Relaxed crystal structures

LaGaTeO6 (P-31c), relaxed in r2SCAN:
{"group": "P-31c", "cell": {"a": 5.154, "c": 10.475}, "sites": [["La", "2b", 0, 0, 0], ["Ga", "2c", "1/3", "2/3", 0.25], ["Te", "2d", "2/3", "1/3", 0.25], ["O", "12i", 0.0083, 0.3773, 0.646]]}

La3Ga5SnO14 (P321), relaxed in r2SCAN:
{"group": "P321", "cell": {"a": 8.281, "c": 5.167}, "sites": [["La", "3e", 0.4279, 0, 0], ["Ga", "2d", "1/3", "2/3", 0.4697], ["Ga", "3f", 0.7558, 0, 0.5], ["Sn", "1a", 0, 0, 0], ["O", "2d", "1/3", "2/3", 0.8191], ["O", "6g", 0.0828, 0.2266, 0.7585], ["O", "6g", 0.147, 0.6886, 0.3049]]}

La3Ga5ZrO14 (P321), relaxed in r2SCAN:
{"group": "P321", "cell": {"a": 8.301, "c": 5.168}, "sites": [["La", "3e", 0.4267, 0, 0], ["Ga", "2d", "1/3", "2/3", 0.469], ["Ga", "3f", 0.7529, 0, 0.5], ["Zr", "1a", 0, 0, 0], ["O", "2d", "1/3", "2/3", 0.818], ["O", "6g", 0.083, 0.2295, 0.7551], ["O", "6g", 0.1467, 0.6875, 0.3032]]}

La3GaSe6 (Cmc21), relaxed in HSEsol:
{"group": "Cmc2_1", "cell": {"a": 11.548, "b": 14.3, "c": 6.941}, "sites": [["La", "4a", 0, 0.1021, 0], ["La", "8b", 0.184, 0.4007, 0.087], ["Ga", "4a", 0, 0.3018, 0.6293], ["Se", "4a", 0, 0.282, 0.2866], ["Se", "4a", 0, 0.4593, 0.7661], ["Se", "8b", 0.1608, 0.0271, 0.2938], ["Se", "8b", 0.1644, 0.2384, 0.7952]]}
